Relaxed structures from a DFT study of these cases, among others:
- the reaction Zn(NMe2)* + F* + HNMe2(g) → Zn(NMe2)2* + HF(g) at a top Zn atom (originally bonded to 5 F) on ZnF2(110)
- the reaction Zn(NMe2)2* → Zn vacancy + Zn(NMe2)2(g) at a top Zn atom (originally bonded to 5 F) on ZnF2(110)
- the reaction Zn* + 2 F* → Zn vacancy + ZnF2(g) at a top Zn atom (originally bonded to 5 F) on ZnF2(110)
- the reaction Zn* + 2 F* + 2 HNMe2(g) → Zn vacancy + Zn(NMe2)2(g) + 2 HF(g) at a top Zn atom (originally bonded to 5 F) on ZnF2(110)
- the vacancy left by removing a top Zn atom (originally bonded to 5 F) and 2 F on ZnF2(110)
- the etch reaction ZnF2(s) + 2 HNMe2(g) → Zn(NMe2)2(g) + 2 HF(g) of bulk ZnF2 (P42/mnm)
- the reaction Zn(NMe2)* + F* + Ga(NMe2)3(g) → Zn(NMe2)2* + GaF(NMe2)2(g) at a top Zn atom (originally bonded to 5 F) on ZnF2(110)
- the reaction Zn* + 2 F* + 2 Ga(NMe2)3(g) → Zn vacancy + Zn(NMe2)2(g) + 2 GaF(NMe2)2(g) at a top Zn atom (originally bonded to 5 F) on ZnF2(110)

They can include metastable forms and reference structures, such as a clean host or a free molecule. Learned potentials proposed many of the starting structures, and made any amorphous part.

A slab (C4F94H12N2Zn48), relaxed in r2SCAN+rVV10 with the first 40 atoms held:
160
Lattice="13.2354 0 0 6.6177 12.4841 0 0 0 30" pbc="T T F"
F 0.038 0 6
F 6.654 0 6
F 6.655 3.121 6
F 13.273 3.121 6
F 6.655 6.242 6
F 13.272 6.242 6
F 6.656 9.364 6
F 13.272 9.363 6
F 4.474 1.561 6.997
F 11.092 1.561 6.997
F 4.474 4.682 6.997
F 11.091 4.682 6.997
F 4.474 7.803 6.997
F 11.091 7.803 6.997
F 11.091 10.924 6.997
F 17.709 10.924 6.997
Zn 6.56 1.561 7.133
Zn 13.178 1.561 7.133
Zn 6.56 4.682 7.133
Zn 13.178 4.682 7.133
Zn 6.56 7.803 7.133
Zn 13.178 7.803 7.133
Zn 6.56 10.924 7.133
Zn 13.178 10.924 7.133
F 2.024 1.561 7.246
F 8.642 1.561 7.245
F 8.642 4.682 7.246
F 15.259 4.682 7.246
F 8.642 7.803 7.246
F 15.259 7.803 7.245
F 8.642 10.924 7.246
F 15.259 10.924 7.246
Zn 3.267 0 7.312
Zn 9.885 0 7.311
Zn 3.267 3.121 7.311
Zn 9.884 3.121 7.311
Zn 9.884 6.242 7.312
Zn 16.502 6.242 7.311
Zn 9.884 9.363 7.312
Zn 16.502 9.363 7.311
F 6.427 3.118 8.535
F 13.075 3.111 8.543
F 6.423 6.243 8.527
F 13.099 6.242 8.54
F 6.428 9.367 8.535
F 13.075 9.373 8.543
F 6.442 0.006 8.553
F 19.678 12.479 8.553
F 10.035 0.06 9.271
F 3.428 3.095 9.259
F 10.023 3.175 9.314
F 3.433 6.242 9.254
F 10.038 6.242 9.288
F 10.023 9.31 9.314
F 16.663 9.39 9.259
F 10.035 12.424 9.271
F 1.33 1.529 10.385
F 7.936 1.565 10.434
F 7.929 4.661 10.392
F 14.58 4.673 10.39
F 7.93 7.824 10.394
F 14.581 7.811 10.39
F 7.936 10.919 10.434
F 14.566 10.956 10.384
Zn 6.61 0.002 10.541
Zn 13.228 -0.001 10.541
Zn 3.312 1.513 10.534
Zn 6.624 3.119 10.502
Zn 13.247 3.111 10.515
Zn 3.325 4.664 10.525
Zn 6.67 6.243 10.472
Zn 13.254 6.242 10.523
Zn 16.561 7.82 10.525
Zn 6.624 9.366 10.502
Zn 13.248 9.373 10.515
Zn 16.548 10.972 10.533
Zn 9.92 1.643 10.617
Zn 9.921 10.842 10.618
F 5.298 1.562 10.681
F 11.915 1.57 10.711
F 5.304 4.685 10.684
Zn 9.943 4.733 10.726
F 11.957 4.688 10.676
F 5.305 7.8 10.685
Zn 9.943 7.751 10.727
F 11.958 7.797 10.675
F 11.915 10.915 10.71
F 18.534 10.922 10.682
F 3.198 3.1 11.83
F 16.463 6.242 11.807
F 16.433 9.385 11.83
F 9.837 0.025 11.852
F 9.623 6.242 11.918
F 9.837 12.46 11.853
F 9.762 3.136 12.017
F 9.765 9.349 12.018
F 6.79 0.036 12.549
F 13.541 3.032 12.484
F 6.786 3.158 12.51
F 6.733 6.243 12.48
F 13.679 6.242 12.524
F 6.788 9.328 12.51
F 13.542 9.452 12.483
F 6.79 12.449 12.549
F 11.383 4.749 13.383
F 11.383 7.73 13.381
Zn 16.431 6.243 13.735
Zn 10.023 0.078 13.795
Zn 3.256 3.059 13.772
Zn 13.291 4.648 13.778
F 4.463 4.673 13.814
Zn 6.451 4.677 13.763
F 4.462 7.812 13.812
Zn 6.45 7.809 13.762
Zn 13.29 7.836 13.777
Zn 16.493 9.427 13.771
Zn 10.022 12.407 13.796
Zn 13.322 1.51 13.941
F 4.604 1.561 13.853
F 11.27 1.612 13.902
F 11.271 10.876 13.898
F 17.839 10.926 13.85
Zn 13.324 10.976 13.94
Zn 6.724 1.573 13.965
Zn 10.104 3.292 14.024
Zn 10.114 9.195 14.025
Zn 6.725 10.912 13.965
F 2.163 1.468 14.148
F 8.784 1.597 14.144
F 8.785 10.886 14.147
F 15.398 11.016 14.149
F 15.314 4.68 14.161
F 15.314 7.807 14.162
F 6.488 6.244 14.921
Zn 10.722 6.242 14.921
F 13.371 3.128 15.011
F 6.559 3.212 15.006
F 12.802 6.242 15.036
F 6.549 9.275 15.006
F 13.361 9.356 15.009
F 6.571 0.031 15.122
F 19.806 12.454 15.122
N 10.014 4.469 15.635
N 10.02 8.018 15.636
H 7.978 5.067 15.796
H 7.979 7.435 15.783
H 11.99 3.85 16.186
H 11.999 8.612 16.202
C 8.741 4.555 16.37
C 8.741 7.942 16.363
H 8.369 3.562 16.635
C 11.002 3.957 16.619
C 11.006 8.52 16.628
H 8.375 8.937 16.624
H 10.687 2.98 17.006
H 10.702 9.503 17.009
H 8.889 5.117 17.299
H 8.877 7.378 17.292
H 11.06 4.642 17.474
H 11.047 7.837 17.485

A slab (C4F94H12N2Zn48), relaxed in r2SCAN+rVV10 with the first 40 atoms held:
160
Lattice="13.2354 0 0 6.6177 12.4841 0 0 0 30" pbc="T T F"
F 0.038 0 6
F 6.654 0 6
F 6.655 3.121 6
F 13.273 3.121 6
F 6.655 6.242 6
F 13.272 6.242 6
F 6.656 9.364 6
F 13.272 9.363 6
F 4.474 1.561 6.997
F 11.092 1.561 6.997
F 4.474 4.682 6.997
F 11.091 4.682 6.997
F 4.474 7.803 6.997
F 11.091 7.803 6.997
F 11.091 10.924 6.997
F 17.709 10.924 6.997
Zn 6.56 1.561 7.133
Zn 13.178 1.561 7.133
Zn 6.56 4.682 7.133
Zn 13.178 4.682 7.133
Zn 6.56 7.803 7.133
Zn 13.178 7.803 7.133
Zn 6.56 10.924 7.133
Zn 13.178 10.924 7.133
F 2.024 1.561 7.246
F 8.642 1.561 7.245
F 8.642 4.682 7.246
F 15.259 4.682 7.246
F 8.642 7.803 7.246
F 15.259 7.803 7.245
F 8.642 10.924 7.246
F 15.259 10.924 7.246
Zn 3.267 0 7.312
Zn 9.885 0 7.311
Zn 3.267 3.121 7.311
Zn 9.884 3.121 7.311
Zn 9.884 6.242 7.312
Zn 16.502 6.242 7.311
Zn 9.884 9.363 7.312
Zn 16.502 9.363 7.311
F 13.065 0.016 8.543
F 6.437 6.235 8.539
F 13.107 6.223 8.524
F 6.429 9.375 8.533
F 13.078 9.382 8.539
F 6.431 0.007 8.554
F 6.441 3.115 8.552
F 13.088 3.106 8.553
F 10.058 0.066 9.27
F 3.361 3.094 9.269
F 10.043 3.178 9.312
F 3.376 6.224 9.264
F 10.051 6.217 9.274
F 10.017 9.334 9.303
F 16.654 9.387 9.257
F 9.984 12.438 9.282
F 14.586 7.836 10.335
F 7.916 7.815 10.375
F 7.928 10.903 10.401
F 14.561 10.98 10.368
Zn 6.597 0.012 10.548
Zn 3.293 1.517 10.549
F 1.292 1.554 10.509
F 7.926 1.566 10.451
Zn 6.606 3.115 10.548
Zn 13.215 3.111 10.529
F 7.921 4.65 10.466
F 14.549 4.639 10.502
Zn 3.314 4.662 10.548
Zn 6.657 6.233 10.509
Zn 13.241 6.28 10.47
Zn 16.551 7.811 10.541
Zn 6.616 9.344 10.518
Zn 13.258 9.395 10.525
Zn 16.538 10.962 10.528
Zn 6.602 12.449 10.498
Zn 9.918 1.634 10.598
F 5.284 4.677 10.649
F 5.283 7.798 10.647
F 11.963 7.836 10.597
Zn 9.909 10.856 10.63
F 5.268 1.551 10.655
F 11.979 4.687 10.709
Zn 9.943 7.781 10.659
F 11.901 10.919 10.718
F 18.525 10.905 10.654
F 11.943 1.565 10.768
Zn 9.93 4.742 10.772
F 9.862 0.015 11.845
F 16.461 6.229 11.844
F 16.42 9.388 11.829
F 3.188 3.089 11.853
F 9.706 6.317 11.869
F 9.803 12.466 11.885
F 9.839 3.096 11.971
F 9.709 9.359 11.993
F 13.72 6.393 12.42
F 6.632 6.276 12.504
F 6.754 9.301 12.536
F 13.621 9.504 12.494
F 6.806 12.307 12.494
F 6.742 0.04 12.559
F 6.624 3.08 12.559
F 13.44 3.048 12.719
F 11.382 4.815 13.328
F 11.501 7.872 13.288
Zn 13.292 4.859 13.553
Zn 13.291 1.348 13.739
Zn 10.034 0.079 13.791
Zn 3.309 3.043 13.789
Zn 16.521 6.204 13.786
Zn 6.427 7.755 13.821
F 4.442 7.866 13.79
Zn 13.336 7.914 13.825
Zn 16.45 9.425 13.774
Zn 9.974 12.355 13.832
F 11.331 1.573 13.915
F 4.458 4.627 13.897
Zn 6.665 4.666 13.918
F 8.608 4.827 13.913
F 11.241 10.814 13.926
F 17.848 10.914 13.889
Zn 13.295 10.99 13.948
F 4.515 1.469 13.961
Zn 6.699 1.58 14.001
Zn 9.936 3.337 14.006
Zn 10.09 9.079 13.964
Zn 6.711 10.824 13.997
F 2.041 1.549 14.148
F 8.792 1.587 14.114
F 15.213 4.629 14.146
F 15.401 11.032 14.139
F 15.332 7.737 14.206
F 8.763 10.859 14.18
Zn 10.678 6.007 14.894
F 6.238 6.235 15.016
F 12.882 6.229 14.954
F 6.571 0.027 15.14
F 6.534 3.141 15.128
F 6.607 9.217 15.064
F 13.429 9.404 15.07
F 6.611 12.457 15.085
H 12.575 3.641 15.473
N 9.99 7.785 15.501
H 8.018 7.001 15.617
N 10.535 4.164 15.736
H 11.906 8.563 16.071
C 8.727 7.551 16.228
C 11.798 3.633 16.25
H 8.557 4.419 16.432
C 10.939 8.33 16.507
H 8.269 8.488 16.549
H 11.69 2.593 16.583
C 9.515 4.042 16.79
H 10.532 9.245 16.952
H 9.374 2.995 17.085
H 12.186 4.224 17.089
H 8.923 6.944 17.12
H 11.084 7.608 17.32
H 9.802 4.603 17.689

A slab (C4F94H12N2Zn48), relaxed in r2SCAN+rVV10 with the first 40 atoms held:
160
Lattice="13.2354 0 0 6.6177 12.4841 0 0 0 30" pbc="T T F"
F 0.038 0 6
F 6.654 0 6
F 6.655 3.121 6
F 13.273 3.121 6
F 6.655 6.242 6
F 13.272 6.242 6
F 6.656 9.364 6
F 13.272 9.363 6
F 4.474 1.561 6.997
F 11.092 1.561 6.997
F 4.474 4.682 6.997
F 11.091 4.682 6.997
F 4.474 7.803 6.997
F 11.091 7.803 6.997
F 11.091 10.924 6.997
F 17.709 10.924 6.997
Zn 6.56 1.561 7.133
Zn 13.178 1.561 7.133
Zn 6.56 4.682 7.133
Zn 13.178 4.682 7.133
Zn 6.56 7.803 7.133
Zn 13.178 7.803 7.133
Zn 6.56 10.924 7.133
Zn 13.178 10.924 7.133
F 2.024 1.561 7.246
F 8.642 1.561 7.245
F 8.642 4.682 7.246
F 15.259 4.682 7.246
F 8.642 7.803 7.246
F 15.259 7.803 7.245
F 8.642 10.924 7.246
F 15.259 10.924 7.246
Zn 3.267 0 7.312
Zn 9.885 0 7.311
Zn 3.267 3.121 7.311
Zn 9.884 3.121 7.311
Zn 9.884 6.242 7.312
Zn 16.502 6.242 7.311
Zn 9.884 9.363 7.312
Zn 16.502 9.363 7.311
F 13.107 0.005 8.549
F 6.451 3.132 8.529
F 13.098 3.12 8.535
F 13.106 6.246 8.531
F 6.47 9.348 8.539
F 13.1 9.364 8.539
F 13.122 12.482 8.549
F 6.46 6.246 8.565
F 9.961 0.058 9.272
F 3.366 3.107 9.269
F 9.934 3.174 9.305
F 3.396 6.242 9.263
F 9.921 6.265 9.289
F 9.939 9.284 9.319
F 16.608 9.379 9.266
F 9.937 12.424 9.271
Zn 3.273 1.516 10.546
F 5.245 1.5 10.481
F 1.297 1.58 10.516
F 7.921 1.569 10.534
Zn 6.558 3.076 10.483
Zn 13.19 3.131 10.513
Zn 3.287 4.667 10.537
F 7.849 4.657 10.547
F 14.551 4.675 10.466
Zn 13.198 6.247 10.503
F 14.557 7.795 10.456
Zn 16.531 7.82 10.54
Zn 6.6 9.394 10.493
Zn 13.219 9.373 10.512
F 7.908 10.947 10.48
F 14.552 10.943 10.459
Zn 13.21 0.01 10.557
Zn 9.918 1.624 10.612
F 11.909 1.563 10.597
F 11.929 4.695 10.595
Zn 6.593 6.243 10.551
Zn 9.904 10.844 10.613
F 11.897 10.913 10.618
Zn 16.525 10.965 10.553
F 18.496 10.957 10.551
Zn 13.209 12.473 10.556
F 5.273 4.687 10.677
Zn 9.88 4.719 10.678
F 5.28 7.813 10.658
F 7.872 7.789 10.657
F 11.939 7.815 10.659
Zn 9.918 7.767 10.821
F 16.489 6.239 11.835
F 9.88 0.025 11.869
F 3.267 3.115 11.872
F 10 6.178 11.91
F 16.495 9.374 11.865
F 9.872 12.473 11.866
F 10.072 3.114 11.973
F 9.811 9.409 12.004
F 6.308 2.838 12.447
F 13.237 3.171 12.534
F 13.506 6.204 12.525
F 13.42 9.421 12.493
F 6.526 9.585 12.473
F 13.222 0.046 12.583
F 13.234 12.455 12.573
F 6.319 6.268 12.688
F 8.359 4.545 13.282
Zn 6.509 4.459 13.564
F 11.29 7.786 13.576
Zn 6.624 8 13.637
Zn 9.926 0.111 13.823
Zn 3.314 3.062 13.816
Zn 13.399 4.685 13.832
Zn 3.383 6.273 13.755
F 8.496 7.693 13.773
Zn 13.247 7.822 13.765
Zn 16.495 9.421 13.814
Zn 9.897 12.398 13.817
F 2.037 1.545 13.976
Zn 6.591 1.472 14.027
F 8.646 1.622 14.049
Zn 13.178 1.579 13.973
Zn 9.775 3.372 13.967
F 4.565 4.69 14.033
F 4.567 7.843 14.024
F 15.335 7.758 14.041
F 11.159 10.88 14.026
Zn 13.209 10.906 13.973
Zn 6.596 11.006 14.045
F 15.315 10.999 14.035
F 17.748 10.981 14.021
F 4.485 1.492 14.113
F 11.13 1.666 14.064
F 15.394 4.71 14.103
Zn 9.853 9.189 14.146
F 8.644 10.924 14.132
F 6.5 3.156 15.016
F 12.708 6.143 14.955
F 6.506 9.332 15.045
F 13.425 9.282 15.031
F 13.341 3.205 15.053
Zn 10.552 6.552 15.058
F 13.167 0.07 15.194
F 13.215 12.427 15.189
H 8.052 5.398 15.442
N 10.054 4.666 15.483
N 10.048 8.259 15.953
C 8.714 4.851 16.112
H 7.984 7.795 16.14
H 11.934 3.973 16.216
H 8.247 3.896 16.362
H 12.058 8.797 16.381
C 10.928 4.157 16.569
C 8.79 8.239 16.716
C 11.085 8.783 16.859
H 10.524 3.219 16.967
H 8.82 5.432 17.034
H 8.481 9.256 16.983
H 10.845 9.808 17.169
H 10.965 4.875 17.398
H 8.913 7.676 17.65
H 11.142 8.173 17.77

A slab (C4F94H12N2Zn48), relaxed in r2SCAN+rVV10 with the first 40 atoms held:
160
Lattice="13.2354 0 0 6.6177 12.4841 0 0 0 30" pbc="T T F"
F 0.038 0 6
F 6.654 0 6
F 6.655 3.121 6
F 13.273 3.121 6
F 6.655 6.242 6
F 13.272 6.242 6
F 6.656 9.364 6
F 13.272 9.363 6
F 4.474 1.561 6.997
F 11.092 1.561 6.997
F 4.474 4.682 6.997
F 11.091 4.682 6.997
F 4.474 7.803 6.997
F 11.091 7.803 6.997
F 11.091 10.924 6.997
F 17.709 10.924 6.997
Zn 6.56 1.561 7.133
Zn 13.178 1.561 7.133
Zn 6.56 4.682 7.133
Zn 13.178 4.682 7.133
Zn 6.56 7.803 7.133
Zn 13.178 7.803 7.133
Zn 6.56 10.924 7.133
Zn 13.178 10.924 7.133
F 2.024 1.561 7.246
F 8.642 1.561 7.245
F 8.642 4.682 7.246
F 15.259 4.682 7.246
F 8.642 7.803 7.246
F 15.259 7.803 7.245
F 8.642 10.924 7.246
F 15.259 10.924 7.246
Zn 3.267 0 7.312
Zn 9.885 0 7.311
Zn 3.267 3.121 7.311
Zn 9.884 3.121 7.311
Zn 9.884 6.242 7.312
Zn 16.502 6.242 7.311
Zn 9.884 9.363 7.312
Zn 16.502 9.363 7.311
F 6.468 0.007 8.55
F 13.092 0.029 8.542
F 6.441 3.126 8.534
F 13.115 6.222 8.529
F 6.437 9.358 8.529
F 13.081 9.372 8.539
F 13.094 3.113 8.55
F 6.455 6.237 8.562
F 10.006 0.074 9.272
F 3.355 3.096 9.275
F 10.006 3.174 9.311
F 3.381 6.228 9.268
F 9.994 6.238 9.27
F 9.964 9.301 9.301
F 16.641 9.375 9.264
F 9.954 12.446 9.28
F 14.577 7.839 10.362
F 7.915 10.92 10.424
F 14.557 10.947 10.422
F 1.295 1.574 10.534
F 7.921 1.55 10.459
Zn 6.588 3.085 10.494
Zn 13.218 3.12 10.527
F 14.554 4.649 10.521
Zn 3.307 4.663 10.545
Zn 13.225 6.282 10.481
F 7.855 7.819 10.549
Zn 16.537 7.814 10.55
Zn 6.578 9.387 10.493
Zn 13.214 9.381 10.528
Zn 16.521 10.958 10.543
F 18.492 10.965 10.524
Zn 19.837 12.471 10.511
Zn 3.289 1.518 10.567
F 5.26 1.529 10.586
Zn 9.914 1.622 10.619
F 7.865 4.653 10.558
Zn 6.622 6.232 10.553
F 11.943 7.815 10.626
Zn 9.91 10.859 10.607
F 11.908 10.938 10.64
Zn 13.22 12.48 10.559
F 11.932 1.584 10.743
F 5.281 4.669 10.667
Zn 9.926 4.718 10.699
F 11.982 4.68 10.691
F 5.279 7.78 10.683
Zn 9.907 7.791 10.773
F 9.758 6.223 11.84
F 9.867 0.009 11.864
F 3.255 3.108 11.882
F 16.485 6.228 11.852
F 16.497 9.372 11.871
F 9.82 12.476 11.891
F 9.816 3.1 11.969
F 9.892 9.424 11.961
F 13.718 6.399 12.436
F 6.544 2.926 12.495
F 13.49 9.46 12.508
F 6.426 9.584 12.472
F 6.734 12.367 12.514
F 13.297 12.482 12.583
F 13.439 3.069 12.711
F 6.365 6.187 12.687
F 11.398 4.807 13.366
F 11.413 7.7 13.446
F 8.42 7.862 13.487
Zn 13.302 4.861 13.565
Zn 6.556 7.972 13.616
Zn 6.624 4.501 13.687
Zn 9.948 0.092 13.818
Zn 13.252 1.4 13.757
Zn 3.33 3.045 13.821
Zn 16.518 6.224 13.78
Zn 13.293 7.894 13.844
Zn 16.548 9.415 13.82
Zn 9.95 12.316 13.837
F 11.275 1.596 13.911
F 8.489 4.775 13.924
F 4.497 1.449 14.014
Zn 6.663 1.501 14.042
Zn 9.943 3.388 13.992
F 4.512 4.675 14.039
F 4.562 7.777 13.979
F 11.182 10.779 14.021
Zn 13.229 10.928 13.984
F 17.79 10.98 14.038
F 2.024 1.573 14.132
F 8.734 1.605 14.13
F 15.257 4.632 14.121
F 15.368 7.789 14.146
Zn 9.952 8.956 14.075
Zn 6.658 10.914 14.088
F 15.347 10.981 14.068
F 8.678 10.889 14.191
Zn 10.738 6.084 14.986
F 12.971 6.196 15.003
F 13.196 0.074 15.145
F 6.465 3.153 15.069
F 6.477 9.263 15.083
F 13.377 9.345 15.111
F 13.198 12.454 15.19
H 12.545 3.64 15.495
N 10.51 4.196 15.739
H 8.062 7.039 15.713
N 10.039 7.79 15.758
C 11.757 3.632 16.261
H 8.531 4.462 16.416
C 8.733 7.556 16.399
H 11.94 8.502 16.387
H 11.626 2.589 16.575
H 8.258 8.496 16.697
C 9.481 4.077 16.783
C 10.956 8.294 16.8
H 9.33 3.029 17.071
H 12.144 4.201 17.116
H 10.567 9.223 17.235
H 8.849 6.935 17.295
H 11.058 7.569 17.62
H 9.764 4.63 17.688

A slab (C4F94H12N2Zn48), relaxed in r2SCAN+rVV10 with the first 40 atoms held:
160
Lattice="13.2354 0 0 6.6177 12.4841 0 0 0 30" pbc="T T F"
F 0.038 0 6
F 6.654 0 6
F 6.655 3.121 6
F 13.273 3.121 6
F 6.655 6.242 6
F 13.272 6.242 6
F 6.656 9.364 6
F 13.272 9.363 6
F 4.474 1.561 6.997
F 11.092 1.561 6.997
F 4.474 4.682 6.997
F 11.091 4.682 6.997
F 4.474 7.803 6.997
F 11.091 7.803 6.997
F 11.091 10.924 6.997
F 17.709 10.924 6.997
Zn 6.56 1.561 7.133
Zn 13.178 1.561 7.133
Zn 6.56 4.682 7.133
Zn 13.178 4.682 7.133
Zn 6.56 7.803 7.133
Zn 13.178 7.803 7.133
Zn 6.56 10.924 7.133
Zn 13.178 10.924 7.133
F 2.024 1.561 7.246
F 8.642 1.561 7.245
F 8.642 4.682 7.246
F 15.259 4.682 7.246
F 8.642 7.803 7.246
F 15.259 7.803 7.245
F 8.642 10.924 7.246
F 15.259 10.924 7.246
Zn 3.267 0 7.312
Zn 9.885 0 7.311
Zn 3.267 3.121 7.311
Zn 9.884 3.121 7.311
Zn 9.884 6.242 7.312
Zn 16.502 6.242 7.311
Zn 9.884 9.363 7.312
Zn 16.502 9.363 7.311
F 6.445 0.014 8.53
F 6.453 6.234 8.546
F 13.093 9.343 8.522
F 13.089 0.01 8.555
F 6.45 3.111 8.55
F 13.102 3.125 8.572
F 13.114 6.26 8.564
F 6.46 9.37 8.555
F 9.985 0.045 9.262
F 3.399 3.102 9.269
F 9.97 3.161 9.28
F 3.35 6.243 9.271
F 10.015 6.281 9.271
F 10.009 9.294 9.306
F 16.572 9.345 9.265
F 10.006 12.465 9.269
F 14.558 10.936 10.33
F 1.317 1.558 10.467
F 7.894 1.572 10.505
Zn 6.586 3.128 10.543
F 7.871 4.661 10.508
F 14.56 4.68 10.466
Zn 13.194 6.19 10.547
Zn 6.62 6.269 10.517
F 7.907 7.838 10.501
Zn 13.214 9.385 10.461
F 7.923 10.934 10.488
Zn 16.531 10.939 10.527
Zn 13.219 12.475 10.494
Zn 13.216 0.008 10.554
Zn 3.298 1.544 10.555
Zn 9.906 1.594 10.568
Zn 13.23 3.108 10.604
Zn 3.3 4.669 10.552
Zn 9.91 4.731 10.616
F 5.267 7.815 10.597
F 14.536 7.775 10.626
Zn 16.534 7.796 10.569
Zn 6.596 9.381 10.564
Zn 9.912 10.87 10.577
F 11.916 10.928 10.574
F 18.501 10.949 10.589
F 5.298 1.572 10.711
F 11.891 1.568 10.666
F 5.279 4.663 10.65
F 11.927 4.653 10.659
Zn 9.909 7.77 10.816
F 11.98 7.8 10.772
F 3.287 0.01 11.844
F 16.431 12.47 11.846
F 3.239 3.123 11.874
F 9.747 3.102 11.869
F 3.306 6.221 11.875
F 9.811 6.169 11.869
F 16.479 9.383 11.851
F 9.951 9.436 11.952
F 13.527 9.6 12.444
F 6.518 6.279 12.505
F 13.353 12.385 12.49
F 0.066 0.034 12.555
F 13.383 3.103 12.603
F 13.463 6.082 12.645
F 6.511 9.459 12.56
F 6.634 3.111 12.701
Zn 13.424 7.889 13.336
F 11.499 7.822 13.599
F 8.579 7.89 13.648
Zn 6.653 1.429 13.739
Zn 3.252 3.134 13.82
Zn 9.855 3.158 13.832
Zn 6.748 4.847 13.824
Zn 3.472 6.197 13.809
Zn 16.614 9.377 13.791
Zn 10.008 12.463 13.792
Zn 16.582 12.482 13.797
F 15.338 7.776 13.922
F 11.281 10.97 13.913
F 8.64 1.452 14.014
F 4.648 1.621 14.001
F 11.14 1.57 13.991
Zn 13.249 1.608 13.97
F 11.179 4.484 13.965
F 4.67 4.573 14.036
Zn 6.699 7.897 13.987
Zn 9.913 9.228 14.022
Zn 13.277 10.904 14.033
F 17.798 10.95 13.958
Zn 6.691 10.981 13.985
F 2.171 1.526 14.086
F 4.558 7.811 14.056
F 8.741 10.987 14.059
Zn 13.093 4.774 14.239
F 15.413 4.769 14.203
F 15.339 10.881 14.174
F 8.312 4.036 14.577
F 13.27 9.133 15.025
F 6.597 0.045 15.106
F 13.197 0.06 15.129
F 6.558 6.277 15.096
F 13.44 3.114 15.193
F 6.564 9.441 15.165
Zn 11.813 7.691 15.632
N 12.825 6.055 15.872
H 14.748 6.938 16.006
H 8.98 7.179 16.011
N 10.313 8.833 15.975
H 10.981 5.084 16.298
H 11.432 10.585 16.388
C 14.101 6.278 16.583
C 9.193 8.081 16.586
H 8.283 8.689 16.601
H 14.615 5.324 16.745
C 11.953 5.238 16.768
C 10.576 10.036 16.779
H 9.7 10.696 16.769
H 12.405 4.261 16.955
H 13.936 6.74 17.564
H 9.434 7.797 17.618
H 11.808 5.743 17.731
H 10.78 9.777 17.826
